Relaxed structures from a DFT study of the reaction Ru(tmm)* → Ru(CH2C(CH)CH2)* + H* on Al-terminated RuAl(100) precovered with 1.9 tmm per nm²

They can include metastable forms and reference structures, such as a clean host or a free molecule. Learned potentials proposed many of the starting structures, and made any amorphous part.

A slab (Al48C8H12Ru36), relaxed in rev-vdW-DF2 with the first 48 atoms held:
104
Lattice="10.7907 0 0 -4.1503 9.9606 0 0 0 27.5" pbc="T T F"
Al 0 0 6
Al 4.15 0.83 6
Al 8.3 1.66 6
Al 1.66 2.49 6
Al 5.81 3.32 6
Al -0.83 4.15 6
Al 3.32 4.98 6
Al 7.471 5.81 6
Al 0.83 6.64 6
Al 4.98 7.471 6
Al -1.66 8.3 6
Al 2.49 9.131 6
Ru 2.075 0.415 7.496
Ru 6.225 1.245 7.496
Ru -0.415 2.075 7.496
Ru 3.735 2.905 7.496
Ru 7.886 3.735 7.496
Ru 1.245 4.565 7.496
Ru 5.395 5.395 7.496
Ru -1.245 6.225 7.496
Ru 2.905 7.056 7.496
Ru 7.055 7.886 7.496
Ru 0.415 8.716 7.496
Ru 4.565 9.546 7.496
Al 0 0 8.993
Al 4.15 0.83 8.993
Al 8.3 1.66 8.993
Al 1.66 2.49 8.993
Al 5.81 3.32 8.993
Al -0.83 4.15 8.993
Al 3.32 4.98 8.993
Al 7.471 5.81 8.993
Al 0.83 6.64 8.993
Al 4.98 7.471 8.993
Al -1.66 8.3 8.993
Al 2.49 9.131 8.993
Ru 2.075 0.415 10.489
Ru 6.225 1.245 10.489
Ru -0.415 2.075 10.489
Ru 3.735 2.905 10.489
Ru 7.886 3.735 10.489
Ru 1.245 4.565 10.489
Ru 5.395 5.395 10.489
Ru -1.245 6.225 10.489
Ru 2.905 7.056 10.489
Ru 7.055 7.886 10.489
Ru 0.415 8.716 10.489
Ru 4.565 9.546 10.489
Al 0.002 0.025 11.995
Al 4.143 0.83 11.959
Al 8.335 1.69 11.999
Al 1.638 2.457 11.998
Al 5.839 3.325 11.99
Al -0.84 4.119 12.01
Al 3.306 5.001 11.975
Al 7.435 5.793 11.994
Al 0.834 6.619 11.955
Al 5.002 7.465 11.971
Al -1.668 8.315 11.976
Al 2.491 9.143 11.956
Ru 3.724 2.935 13.442
Ru -1.284 6.212 13.442
Ru 6.24 1.266 13.505
Ru 1.253 4.51 13.547
Ru 5.367 5.35 13.539
Ru 2.914 7.072 13.484
Ru 7.095 7.877 13.541
Ru 0.4 8.706 13.482
Ru 4.57 9.561 13.51
Ru 2.077 0.385 13.562
Ru 7.871 3.761 13.614
Ru -0.366 2.14 13.662
Al 4.159 0.835 14.71
Al 0.823 6.617 14.677
Al 4.995 7.46 14.742
Al 8.307 1.684 14.814
Al 2.47 9.134 14.764
Al -4.142 9.956 14.807
Al 3.294 5.04 14.937
Al 1.792 2.473 15.043
Al 5.698 3.279 15.013
Al -0.837 4.291 15.047
Al 7.383 5.806 14.966
Al -1.607 8.204 15.001
C 4.973 3.038 17.042
C -1.4 7.549 17.042
C 2.464 2.608 17.082
C 3.361 4.911 17.063
C -0.92 5.045 17.073
C 7.555 5.897 17.09
C 3.6 3.506 17.154
C -1.837 6.168 17.158
H 5.108 1.978 17.304
H -0.35 7.719 17.322
H 2.676 1.578 17.401
H 7.244 4.908 17.442
H 0.113 5.286 17.363
H 2.386 5.264 17.419
H 4.19 5.565 17.359
H 6.885 6.705 17.408
H 1.572 3.002 17.591
H 5.669 3.662 17.619
H -1.279 4.163 17.624
H -2.061 8.248 17.577
